Relaxed surfaces of SrPd4P2 (P42/mnm)

Miller indices refer to the conventional cell with roughly a = 7.9 Å, c = 3.7 Å. A slab's termination, or an adsorbate's site, needn't be the most stable one. Unless it was free, the lattice is the bulk crystal's, which may come from another functional.

A (211) slab (20 P, 40 Pd and 10 Sr atoms), relaxed in r2SCAN:
70
Lattice="8.776 0 0 -3.1371 10.4151 0 0 0 27.435" pbc="T T F"
Pd 2.631 9.615 7.981
P 4.779 1.299 8.07
P 0.393 1.317 8.164
Sr -0.479 9.505 8.176
Sr 5.582 4.377 8.276
Pd 4.256 7.37 8.4
Pd 2.588 2.315 8.486
Pd 0.112 3.546 8.847
Pd 2.408 5.226 8.789
Pd -0.184 6.374 8.832
P 1.945 7.526 8.892
Pd 6.949 1.585 9.062
P 6.459 7.296 9.225
Pd 5.382 9.73 9.34
Pd 4.398 1.402 10.397
P 3.22 3.619 10.397
P 7.469 3.316 10.67
Pd 2.77 9.396 10.665
Pd 1.077 4.676 11.128
Pd -1.575 5.647 11.086
Pd 0.854 7.492 11.119
Sr 1.265 1.348 11.193
Sr 4.039 6.544 11.189
Pd -1.808 8.438 11.286
P 0.528 9.782 11.573
Pd 5.371 3.657 11.75
P 4.908 9.5 11.83
Pd 6.861 1.253 11.949
Pd 2.853 3.591 12.872
P 1.697 5.733 13.129
Pd 4.225 1.168 13.155
P 6.1 5.483 13.232
Pd -0.441 6.75 13.527
Pd -0.697 9.536 13.643
Sr -0.318 3.476 13.717
Sr 2.502 8.684 13.717
Pd 5.7 7.832 13.792
Pd 8.582 0.203 13.908
P 2.041 1.469 14.203
P 6.443 1.22 14.306
Pd 3.916 5.784 14.28
Pd 5.288 3.362 14.563
Pd 1.28 5.699 15.486
P 0.096 7.868 15.605
Pd 2.77 3.296 15.685
P 4.476 7.585 15.862
Pd -1.964 8.929 16.149
Sr 4.101 0.408 16.246
Sr 6.876 5.605 16.242
Pd 0.94 1.305 16.349
Pd 7.064 2.277 16.307
Pd 4.15 9.875 16.316
P 0.671 3.636 16.765
Pd 2.233 7.971 16.77
P 4.92 3.333 17.038
Pd 3.742 5.551 17.038
Pd -0.379 7.637 18.095
P -1.455 10.071 18.21
Pd 1.192 5.367 18.373
P 3.059 9.841 18.543
Pd 8.325 0.579 18.603
Pd 5.732 1.727 18.646
Pd -0.747 3.407 18.588
Pd 5.552 4.637 18.949
Pd 0.748 9.998 19.035
Sr 2.559 2.575 19.159
P -1.029 5.636 19.271
Sr 5.483 7.862 19.259
P 3.361 5.654 19.365
Pd 2.373 7.753 19.454

A (100) slab (16 P, 32 Pd and 8 Sr atoms), relaxed in r2SCAN:
56
Lattice="7.4204 0 0 0 7.9531 0 0 0 31.3063" pbc="T T F"
Sr 0 0.018 7.728
Pd 1.511 5.043 8.655
Pd 5.909 5.043 8.655
Pd 0 2.841 8.911
Pd 3.71 3.246 9.11
P 3.71 5.629 9.244
P 1.92 1.665 9.496
P 5.5 1.665 9.496
P 0 6.119 10.029
Pd 2.17 7.266 10.125
Pd 5.25 7.266 10.125
Pd 0 1.135 11.008
Pd 3.71 1.392 11.128
Sr 1.826 3.972 11.61
Sr 5.594 3.972 11.61
Pd 0 6.616 12.336
Pd 3.71 6.657 12.427
Pd 1.863 0.682 13.063
Pd 5.558 0.682 13.063
P 0 2.161 13.456
P 3.71 2.232 13.49
P 1.856 6.158 13.865
P 5.564 6.158 13.865
Pd 3.71 4.636 14.275
Pd 0 4.675 14.297
Pd 1.834 2.662 14.983
Pd 5.586 2.662 14.983
Sr 3.71 0.019 15.656
Sr 0 7.934 15.65
Pd 1.876 5.291 16.323
Pd 5.544 5.291 16.323
Pd 0 3.317 17.031
Pd 3.71 3.278 17.01
P 1.854 1.795 17.442
P 5.566 1.795 17.442
P 0 5.721 17.816
P 3.71 5.792 17.851
Pd 1.848 7.271 18.244
Pd 5.573 7.271 18.244
Pd 0 1.296 18.879
Pd 3.71 1.337 18.97
Sr 1.884 3.981 19.697
Sr 5.536 3.981 19.697
Pd 0 6.561 20.179
Pd 3.71 6.818 20.298
Pd 1.54 0.687 21.181
Pd 5.881 0.687 21.181
P 3.71 1.834 21.277
P 1.79 6.289 21.811
P 5.63 6.289 21.811
P 0 2.324 22.062
Pd 0 4.707 22.197
Pd 3.71 5.113 22.396
Pd 2.199 2.91 22.652
Pd 5.221 2.91 22.652
Sr 3.71 7.935 23.578

A (221) slab (20 P, 40 Pd and 10 Sr atoms), relaxed in r2SCAN with the first 21 atoms held:
70
Lattice="10.8773 0 0 5.0621 9.6275 0 0 0 26.3717" pbc="T T F"
Pd 9.094 3.88 11.404
Pd 7.667 6.243 11.404
P 6.741 4.072 11.949
Sr 10.877 6.57 12.182
P 15.013 9.068 12.415
Pd 14.088 6.897 12.96
Pd 12.661 9.26 12.96
Pd 4.853 0.148 13.282
Sr 1.642 0.992 13.302
Pd 9.309 1.835 13.323
P 10.914 3.649 13.302
Pd 2.39 4.226 13.282
Pd 5.957 7.385 13.323
P 8.309 7.962 13.302
Pd 6.563 2.352 13.645
Pd 5.136 4.714 13.645
P 4.21 2.543 14.19
Sr 8.346 5.041 14.423
P 12.482 7.539 14.656
Pd 11.557 5.368 15.201
Pd 10.13 7.731 15.201
Sr 0.103 0.062 7.678
P 3.988 2.409 7.941
Sr 6.716 4.056 8.532
Pd 3.174 0.302 8.655
Pd 1.744 2.669 8.655
P 8.296 1.422 8.826
P 5.12 6.681 8.826
Pd 5.83 1.009 8.867
Pd 9.811 3.235 8.86
Pd 3.607 4.691 8.867
Pd 7.429 7.179 8.86
Pd 11.609 5.306 9.374
Pd 10.099 7.806 9.374
P 9.284 5.608 9.526
Sr 13.328 8.05 9.731
P 1.512 0.914 10.203
Pd 10.046 1.117 10.675
Pd 5.665 8.372 10.675
P 13.421 5.164 11.007
P 10.817 9.476 11.007
Pd 7.343 1.696 11.07
Sr 4.177 2.523 11.097
Pd 4.918 5.71 11.07
Pd 11.841 3.242 11.177
Pd 8.38 8.971 11.177
Pd 10.859 2.629 15.436
Pd 7.381 8.388 15.436
Pd 6.851 0.239 15.483
Pd 3.4 5.953 15.483
Sr 15.075 9.105 15.517
P 8.397 2.143 15.608
P 5.805 6.435 15.608
Pd 4.134 0.865 15.971
Pd 2.689 3.257 15.971
P 1.859 1.123 16.556
Sr 5.779 3.491 17.067
P 9.941 6.005 17.072
Pd 9.069 3.794 17.218
Pd 7.579 6.261 17.218
P 5.914 0.413 17.639
P 3.117 5.042 17.639
Pd 8.333 0.913 17.706
Pd 11.721 4.48 17.734
Pd 4.686 6.951 17.706
Pd 9.42 8.289 17.734
Pd 10.968 1.673 17.946
Pd 6.585 8.929 17.946
Sr 12.49 7.544 18.391
P 15.23 9.199 18.692

A (201) slab (16 P, 32 Pd and 8 Sr atoms), relaxed in r2SCAN:
56
Lattice="7.9531 0 0 0 10.8773 0 0 0 25.8615" pbc="T T F"
Sr 4.149 0.828 7.93
Pd 4.506 4.015 8.001
Pd 5.28 6.69 8.17
P 2.231 3.577 8.285
P 5.628 8.987 8.29
Pd 3.36 8.648 8.782
Pd 2.731 5.845 8.937
Pd 6.63 2.532 9.128
Pd 7.331 10.568 9.095
Sr 0.152 7.467 9.185
P 6.292 4.847 9.295
Pd 1.427 1.661 9.406
P 1.775 10.203 9.472
Pd 0.67 4.362 9.925
P 5.875 0.892 10.603
Pd 5.326 9.448 10.662
Pd 4.545 6.708 10.784
Sr 3.896 3.374 10.894
P 2.069 5.955 11.168
Pd 3.076 0.274 11.33
Pd 2.477 8.416 11.352
Pd 6.56 5.04 11.658
Pd 7.513 2.375 11.79
P 6.159 7.579 12.161
Sr 0.05 10.146 12.154
P 1.847 1.836 12.572
Pd 0.48 6.922 12.589
Pd 5.334 0.979 12.928
Pd 1.357 4.219 12.933
P 5.824 3.363 13.29
Pd 4.457 9.154 13.273
Sr 4.026 5.929 13.707
P 2.183 8.496 13.7
Pd 3.537 2.824 14.072
Pd 2.584 0.158 14.204
Pd 7.053 4.925 14.531
Pd 6.454 7.659 14.509
P 6.046 10.121 14.693
Sr 7.873 1.824 14.968
Pd 0.569 9.367 15.078
Pd 1.349 6.627 15.199
P 1.898 4.306 15.258
Pd 4.647 0.836 15.936
P 5.752 5.873 16.39
Pd 5.404 3.537 16.456
P 2.316 0.351 16.567
Pd 2.654 2.666 16.734
Sr 4.129 8.609 16.676
Pd 3.354 5.507 16.766
Pd 6.708 10.231 16.925
Pd 7.336 7.427 17.079
P 6.207 1.621 17.577
P 1.651 7.088 17.571
Pd 1.304 9.386 17.692
Pd 0.53 1.183 17.861
Sr 0.172 4.37 17.931

A (221) slab (40 P, 80 Pd and 20 Sr atoms), relaxed in r2SCAN:
140
Lattice="10.8773 0 0 0.753 19.2551 0 0 0 26.605" pbc="T T F"
Sr 0.914 19.184 7.679
P 9.793 7.201 7.944
P 4.799 16.845 7.935
Sr 1.608 5.492 8.354
Sr 7.559 15.26 8.365
Pd 7.564 6.926 8.684
Pd 8.996 9.306 8.686
Pd 2.555 16.574 8.651
Pd 3.967 18.945 8.666
P 9.107 17.81 8.843
Pd 2.384 2.443 8.912
P 10.943 2.936 8.873
Pd 9.412 4.916 8.903
Pd 0.753 8.538 8.947
Pd 4.462 14.585 8.915
Pd 10.631 15.987 8.875
Pd 6.626 18.248 8.881
Pd 4.686 6.269 8.974
Pd 8.324 12.166 8.953
P 6.058 12.724 9.022
P 3.131 8.007 9.07
Pd 1.577 13.917 9.342
Pd 5.054 1.804 9.382
Pd 6.558 4.283 9.409
Pd 10.957 11.422 9.372
Sr 3.356 11.144 9.451
P 10.109 13.663 9.512
P 4.193 3.994 9.551
Sr 8.255 1.559 9.676
P 7.225 8.74 10.069
P 2.302 18.331 10.207
Pd 4.932 8.516 10.649
Pd 6.441 10.904 10.615
Pd 0.6 1.252 10.684
Pd 10.824 18.116 10.657
P 5.78 0.14 11.01
P 8.357 4.445 11.016
P 0.722 9.778 10.99
P 3.345 14.065 10.976
Pd 10.786 3.962 11.103
Sr 9.951 7.098 11.121
Sr 4.966 16.739 11.122
Pd 8.11 17.487 11.08
Pd 3.317 0.649 11.191
Pd 6.746 6.408 11.193
Pd 2.187 7.778 11.225
Pd 9.15 10.294 11.177
Pd 5.795 13.661 11.178
Pd 1.753 16.002 11.162
Pd 9.903 15.346 11.447
Pd 2.621 3.362 11.497
Pd 4.034 5.694 11.573
Pd 8.496 13.014 11.55
P 1.666 5.511 12.016
P 7.559 15.192 11.977
Sr 0.779 12.704 12.119
Sr 5.769 3.055 12.169
P 9.899 0.553 12.337
P 4.875 10.25 12.309
Pd 2.54 10.063 12.731
Pd 8.961 2.717 12.796
Pd 3.948 12.401 12.838
Pd 7.545 0.385 12.877
Pd 8.241 5.394 13.245
Pd 10.735 9.414 13.223
Pd 3.223 15.033 13.241
P 3.226 1.667 13.318
P 5.815 5.977 13.308
Sr 7.457 8.636 13.302
P 9.099 11.294 13.297
P 0.812 15.604 13.287
Pd 10.05 17.46 13.333
Sr 2.395 18.263 13.302
Pd 5.617 19.067 13.272
Pd 0.814 2.239 13.364
Pd 4.179 7.857 13.382
Pd 6.673 11.878 13.36
Pd 7.37 16.886 13.728
Pd 10.966 4.87 13.767
Pd 5.954 14.554 13.809
Pd 1.497 7.208 13.874
P 10.039 7.021 14.296
P 5.015 16.719 14.268
Sr 9.146 14.217 14.436
Sr 3.258 4.567 14.486
P 7.355 2.079 14.628
P 2.371 11.76 14.589
Pd 10.881 11.577 15.032
Pd 6.418 4.258 15.055
Pd 1.416 13.909 15.108
Pd 5.011 1.926 15.158
Pd 2.284 1.27 15.443
Pd 9.119 3.611 15.427
Pd 5.765 6.978 15.428
Pd 1.85 9.494 15.38
Pd 8.168 10.863 15.412
Pd 0.72 16.623 15.414
Sr 9.948 0.533 15.483
Sr 4.963 10.173 15.484
Pd 4.128 13.31 15.502
Pd 7.557 19.039 15.525
P 0.692 3.207 15.629
P 3.315 7.493 15.615
P 6.558 12.827 15.589
P 9.134 17.132 15.595
Pd 3.438 16.019 15.921
Pd 4.843 18.41 15.948
Pd 8.473 6.368 15.99
Pd 9.982 8.755 15.956
P 2.488 18.196 16.398
P 7.689 8.531 16.536
Sr 6.659 15.712 16.929
P 4.806 3.609 17.093
P 10.721 13.277 17.054
Pd 3.957 5.849 17.233
Sr 0.681 6.128 17.154
Pd 8.356 12.989 17.196
Pd 9.861 15.467 17.223
Pd 2.46 3.355 17.263
P 0.906 9.265 17.535
P 8.856 4.547 17.583
Pd 10.229 11.002 17.631
Pd 4.284 1.284 17.73
Pd 10.452 2.686 17.69
Pd 6.591 5.106 17.652
Pd 3.284 8.733 17.658
Pd 5.502 12.355 17.702
P 3.972 14.335 17.732
Pd 1.653 14.829 17.693
Pd 9.041 18.279 17.724
P 6.56 18.716 17.762
Pd 5.918 7.965 17.919
Pd 7.35 10.345 17.921
Pd 0.823 17.581 17.939
Pd 1.482 0.698 17.954
Sr 7.355 2.011 18.24
Sr 2.429 11.78 18.251
P 10.116 0.426 18.67
P 5.121 10.07 18.661
Sr 3.876 17.342 18.926
